Relaxed point defects in ZrIr2Si2 (I4/mmm)

Each is one defect in a periodic cell, named by the atoms that it adds and removes. Nearby atoms may have rearranged, and its site needn't be the most stable one. Unless it was free, the lattice is the bulk crystal's, which may come from another functional.

One interstitial H atom (HIr4Si4Zr2), relaxed in PBEsol with the lattice free:
11
Lattice="3.9496 3.9676 0 3.9576 -3.9756 0 -1.9788 1.9878 -4.9423" pbc="T T T"
H 3.894 1.938 -4.252
Si 3.913 -0.138 -3.784
Si 3.874 4.014 -3.784
Ir 1.919 -0.045 -2.523
Ir 3.894 1.938 -2.524
Ir 3.898 -2.033 -2.394
Ir 5.872 -0.049 -2.442
Si 1.941 1.921 -1.151
Si 5.846 1.955 -1.151
Zr 3.812 0.001 -0.033
Zr 3.975 3.876 -0.033
